Relaxed structures: Pnma SrRuO3(101) on Fm-3m MgS(100)

1 cell of SrRuO3(101) on 5 of MgS(100), with [10-1] along [01-3]; the film is strained by +4.4% and +4.4% in the plane and −4.8% along its normal. The learned potential PET-MAD placed the film on the substrate, for up to three pairs of terminations. DFT then relaxed up to 6 Å on each side of the interface, with the rest of the substrate held and the rest of the film rigid, and the same atoms of each slab alone.

The interface (35 Mg, 36 O, 12 Ru, 35 S and 12 Sr atoms), relaxed in r2SCAN+rVV10:
130
Lattice="3.6629 7.3259 0 -7.3259 3.6629 0 0 0 40.96" pbc="T T F"
S -1.833 1.828 6.668
S -5.496 5.491 6.668
S -1.833 5.491 6.668
S 1.83 5.491 6.668
S -1.833 9.153 6.668
Mg -3.666 3.662 6.852
Mg -0.003 3.662 6.852
Mg -3.666 7.325 6.852
Mg -0.003 7.325 6.852
Mg 3.66 7.325 6.852
Mg -1.832 1.831 9.28
Mg -5.495 5.494 9.28
Mg -1.832 5.494 9.28
Mg 1.831 5.494 9.28
Mg -1.832 9.156 9.28
S -3.664 3.66 9.359
S -0.001 3.66 9.359
S -3.664 7.323 9.359
S -0.001 7.323 9.359
S -3.664 10.986 9.359
Mg 0 0 11.923
S -1.832 1.831 11.923
Mg -3.663 3.663 11.923
Mg 0 3.663 11.923
S -5.494 5.494 11.923
S -1.832 5.494 11.923
S 1.831 5.494 11.923
Mg -3.663 7.326 11.923
Mg 0 7.326 11.923
S -1.832 9.157 11.923
S 0 0 14.514
Mg -1.832 1.831 14.514
S -3.663 3.663 14.514
S 0 3.663 14.514
Mg -5.494 5.494 14.514
Mg -1.832 5.494 14.514
Mg 1.831 5.494 14.514
S -3.663 7.326 14.514
S 0 7.326 14.514
Mg -1.832 9.157 14.514
Mg 0 0 17.104
S -1.832 1.831 17.104
Mg -3.663 3.663 17.104
Mg 0 3.663 17.104
S -5.494 5.494 17.104
S -1.832 5.494 17.104
S 1.831 5.494 17.104
Mg -3.663 7.326 17.104
Mg 0 7.326 17.104
S -1.832 9.157 17.104
S -3.648 3.654 19.643
Mg -1.9 1.826 19.679
Mg -1.817 5.4 19.696
Mg -5.4 5.481 19.682
Mg 1.843 5.489 19.673
Mg -1.828 9.239 19.7
S -0.001 0.086 19.754
S 0.021 3.566 19.759
S -3.568 7.312 19.762
S -0.077 7.321 19.778
S 1.853 5.48 22.091
Mg 0.374 3.568 22.431
Mg -0.06 6.985 22.438
Mg 3.358 7.358 22.444
Mg -3.566 7.63 22.424
S -1.933 9.504 22.4
S -2.117 1.715 22.493
S -1.691 5.082 22.461
S -5.11 5.546 22.475
Mg -3.637 3.646 23.452
O -0.036 6.705 24.441
O -3.555 7.896 24.447
O 0.757 3.657 24.471
O 2.99 7.291 24.566
Ru -1.005 4.612 24.746
Ru -4.669 6.237 24.742
Ru -2.546 10.002 24.715
Ru 1.113 8.388 24.756
O -4.231 2.17 24.894
O -2.906 5.239 25.11
O -1.733 2.817 25.232
O -5.483 4.481 25.23
Sr 1.924 5.522 26.143
Sr -1.773 7.244 26.425
O 0.809 7.915 26.64
O -2.841 9.575 26.634
Sr 0.114 1.944 26.687
O -0.454 4.849 26.653
O -4.809 6.804 26.659
Sr -3.641 3.594 26.841
O -1.791 2.76 28.394
O -5.425 4.537 28.401
O -2.678 5.571 28.352
O 2.835 7.346 28.392
Ru 1.002 8.159 28.547
Ru -2.744 10.026 28.534
Ru -0.826 4.586 28.554
Ru -4.548 6.437 28.552
O -0.873 9.11 28.696
O 0.921 3.572 28.844
O 0.094 6.37 28.879
O -3.67 8.232 28.863
Sr -3.649 3.571 30.403
Sr -1.829 7.21 30.428
O -1.184 4.447 30.498
O -4.426 6.069 30.498
O 1.282 8.327 30.499
O -2.802 10.369 30.499
Sr 0.083 1.878 30.595
Sr 1.927 5.565 30.57
O 1.054 3.818 32.147
O -0.167 6.481 32.149
O -3.41 8.102 32.149
O -0.764 9.339 32.174
Ru -0.873 4.544 32.367
Ru -4.536 6.375 32.367
Ru 0.959 8.207 32.367
Ru -2.704 10.038 32.367
O -1.579 2.607 32.584
O -5.662 4.648 32.584
O -2.8 5.269 32.587
O 2.682 7.074 32.559
Sr -1.829 7.21 34.139
Sr -3.673 3.522 34.164
O -0.562 4.64 34.236
O -4.645 6.682 34.236
O 0.635 8.086 34.234
O -2.607 9.707 34.234
Sr 0.083 1.878 34.306
Sr 1.903 5.516 34.331

The strained slab of Pnma SrRuO3(101) alone (36 O, 12 Ru and 12 Sr atoms), relaxed in r2SCAN+rVV10:
60
Lattice="3.6629 7.3259 0 -7.3259 3.6629 0 0 0 23.04" pbc="T T F"
O 0.941 3.565 6.554
O 0.017 6.317 6.645
O -3.652 8.13 6.675
Ru -0.738 4.554 6.835
O -0.894 9.176 6.793
Ru -4.527 6.43 6.882
Ru 1.037 8.219 6.901
Ru -2.632 10.047 6.906
O -1.784 2.682 6.998
O -5.468 4.528 7.033
O -2.773 5.457 7.031
O 2.796 7.313 6.964
Sr -1.788 7.247 8.441
Sr -3.597 3.618 8.511
Sr 0.099 1.871 8.577
Sr 1.926 5.538 8.566
O -0.408 4.548 8.71
O -4.942 6.75 8.724
O 0.582 7.885 8.704
O -2.843 9.511 8.72
O -5.353 4.483 10.342
O -2.647 5.539 10.326
O -1.873 2.743 10.353
O 2.837 7.354 10.374
Ru -0.839 4.532 10.583
Ru -4.517 6.373 10.585
Ru 1.007 8.208 10.574
Ru -2.686 10.047 10.577
O -0.909 9.07 10.779
O 0.888 3.523 10.926
O 0.119 6.296 10.852
O -3.715 8.184 10.86
Sr -3.652 3.543 12.42
Sr -1.833 7.182 12.445
O -1.187 4.42 12.515
O -4.43 6.041 12.515
O 1.278 8.299 12.517
O -2.805 10.341 12.517
Sr 0.08 1.85 12.612
Sr 1.924 5.537 12.587
O 1.051 3.791 14.164
O -0.17 6.453 14.166
O -3.413 8.075 14.166
O -0.768 9.312 14.191
Ru -0.876 4.516 14.384
Ru -4.539 6.347 14.384
Ru 0.955 8.179 14.384
Ru -2.708 10.01 14.384
O -1.582 2.579 14.602
O -5.665 4.62 14.602
O -2.803 5.241 14.604
O 2.678 7.046 14.577
Sr -3.676 3.495 16.181
Sr -1.832 7.182 16.156
Sr 0.08 1.85 16.323
O -0.565 4.612 16.253
Sr 1.9 5.489 16.348
O -4.649 6.654 16.253
O 0.632 8.058 16.251
O -2.61 9.68 16.251

The interface (35 Mg, 36 O, 12 Ru, 35 S and 12 Sr atoms), relaxed in r2SCAN+rVV10:
130
Lattice="3.6629 7.3259 0 -7.3259 3.6629 0 0 0 43.2" pbc="T T F"
S -1.833 1.828 7.429
S -5.496 5.491 7.429
S -1.833 5.491 7.429
S 1.83 5.491 7.429
S -1.833 9.153 7.429
Mg -3.666 3.662 7.613
Mg -0.003 3.662 7.613
Mg -3.666 7.325 7.613
Mg -0.003 7.325 7.613
Mg 3.66 7.325 7.613
Mg -1.832 1.831 10.041
Mg -5.495 5.494 10.041
Mg -1.832 5.494 10.041
Mg 1.831 5.494 10.041
Mg -1.832 9.156 10.041
S -3.664 3.66 10.12
S -0.001 3.66 10.12
S -3.664 7.323 10.12
S -0.001 7.323 10.12
S -3.664 10.986 10.12
Mg 0 0 12.684
S -1.832 1.831 12.684
Mg -3.663 3.663 12.684
Mg 0 3.663 12.684
S -5.494 5.494 12.684
S -1.832 5.494 12.684
S 1.831 5.494 12.684
Mg -3.663 7.326 12.684
Mg 0 7.326 12.684
S -1.832 9.157 12.684
S 0 0 15.274
Mg -1.832 1.831 15.274
S -3.663 3.663 15.274
S 0 3.663 15.274
Mg -5.494 5.494 15.274
Mg -1.832 5.494 15.274
Mg 1.831 5.494 15.274
S -3.663 7.326 15.274
S 0 7.326 15.274
Mg -1.832 9.157 15.274
Mg 0 0 17.865
S -1.832 1.831 17.865
Mg -3.663 3.663 17.865
Mg 0 3.663 17.865
S -5.494 5.494 17.865
S -1.832 5.494 17.865
S 1.831 5.494 17.865
Mg -3.663 7.326 17.865
Mg 0 7.326 17.865
S -1.832 9.157 17.865
S 0.012 0.05 20.422
S -0.007 7.288 20.449
Mg -1.909 1.879 20.527
S -3.692 3.675 20.494
S -0.011 3.671 20.496
Mg 1.904 5.449 20.526
Mg -5.416 5.541 20.52
Mg -1.911 5.478 20.498
S -3.624 7.339 20.494
Mg -1.82 9.171 20.526
Mg -0.036 0.094 22.816
Mg 0.075 7.242 22.868
Mg -0.067 3.655 22.965
S -1.915 1.784 23.208
S 1.945 5.515 23.167
S -1.794 5.471 23.285
S -5.591 5.606 23.291
S -1.79 9.232 23.258
Mg -3.927 3.808 23.823
Mg -3.396 7.42 23.791
O -4.088 3.839 25.803
O -3.26 7.49 25.777
O -0.915 2.495 26.04
O 0.881 5.429 26.034
Sr -3.819 10.034 26.115
Sr -5.596 6.652 26.213
Sr 0.101 8.657 26.19
Sr -1.805 4.883 26.27
O -0.916 6.783 27.65
O 1.91 7.548 27.599
O -1.922 9.412 27.602
O -6.395 4.843 27.686
Ru -4.553 3.886 27.818
Ru -2.799 7.559 27.829
Ru -0.917 2.102 27.858
Ru 0.862 5.739 27.865
O -3.619 5.713 28.046
O -2.778 2.893 28.124
O -4.644 8.443 28.089
O -0.103 3.951 28.236
Sr -3.678 10.29 29.742
O -0.858 1.698 29.819
O -4.903 3.798 29.787
O 0.79 6.117 29.82
Sr -5.547 6.569 29.772
O -2.454 7.666 29.797
Sr -1.824 4.939 29.902
Sr 0.001 8.556 29.921
O -2.677 3.178 31.493
O 0.186 3.799 31.495
O -3.898 5.84 31.495
O -4.495 8.699 31.52
Ru -0.941 2.072 31.713
Ru -4.604 3.903 31.713
Ru 0.891 5.735 31.713
Ru -2.772 7.566 31.713
O -6.53 4.628 31.933
O -1.049 6.433 31.905
O 1.596 7.67 31.93
O -1.646 9.292 31.93
Sr -5.56 6.569 33.485
Sr -3.74 10.208 33.51
O -1.05 2.378 33.581
O -4.293 3.999 33.581
O 0.988 5.404 33.58
O -3.095 7.446 33.58
Sr -1.828 4.876 33.676
Sr 0.016 8.563 33.652
O -0.857 6.816 35.229
O 2.005 7.437 35.231
O -2.078 9.479 35.231
O -6.339 5.012 35.256
Ru -0.953 2.047 35.449
Ru -4.616 3.879 35.449
Ru 0.879 5.71 35.449
Ru -2.784 7.542 35.449
O -2.893 2.746 35.641
O -0.247 3.983 35.666
O -3.49 5.605 35.666
O -4.711 8.267 35.669

The strained slab of Pnma SrRuO3(101) alone (36 O, 12 Ru and 12 Sr atoms), relaxed in r2SCAN+rVV10:
60
Lattice="3.6629 7.3259 0 -7.3259 3.6629 0 0 0 23.04" pbc="T T F"
O -1.103 2.347 6.646
O -4.296 3.945 6.645
O 1.05 5.505 6.635
O -3.062 7.562 6.634
Sr -5.47 6.761 6.946
Sr -3.753 10.195 6.92
Sr -1.861 4.821 6.998
Sr 0.065 8.675 6.99
O -6.387 4.928 8.307
O -0.881 6.782 8.276
O 1.912 7.54 8.371
O -1.95 9.471 8.372
Ru -0.934 2.109 8.524
Ru -4.587 3.936 8.524
Ru 0.885 5.76 8.523
Ru -2.758 7.581 8.523
O -3.562 5.7 8.75
O -2.824 2.896 8.815
O -0.138 3.988 8.75
O -4.647 8.408 8.788
O -0.816 1.782 10.475
O -4.921 3.834 10.475
O 0.759 6.052 10.474
Sr -5.556 6.589 10.459
O -2.45 7.657 10.474
Sr -3.699 10.303 10.465
Sr -1.812 4.92 10.585
Sr 0.005 8.555 10.628
O -2.681 3.182 12.172
O 0.181 3.802 12.174
O -3.902 5.844 12.174
O -4.5 8.703 12.199
Ru -0.945 2.075 12.392
Ru -4.608 3.907 12.392
Ru 0.886 5.738 12.392
Ru -2.777 7.57 12.392
O -6.535 4.632 12.612
O -1.054 6.437 12.585
O 1.591 7.674 12.61
O -1.651 9.296 12.61
Sr -5.564 6.573 14.164
Sr -3.745 10.211 14.189
O -1.055 2.382 14.261
O -4.297 4.003 14.261
O 0.984 5.408 14.259
O -3.1 7.449 14.259
Sr 0.011 8.567 14.331
Sr -1.832 4.88 14.356
O -6.343 5.015 15.935
O -0.862 6.82 15.908
O 2.001 7.441 15.91
O -2.083 9.483 15.91
Ru -0.957 2.051 16.128
Ru -4.62 3.883 16.128
Ru 0.874 5.714 16.128
Ru -2.789 7.546 16.128
O -2.897 2.75 16.321
O -0.252 3.987 16.346
O -3.494 5.608 16.346
O -4.715 8.271 16.348
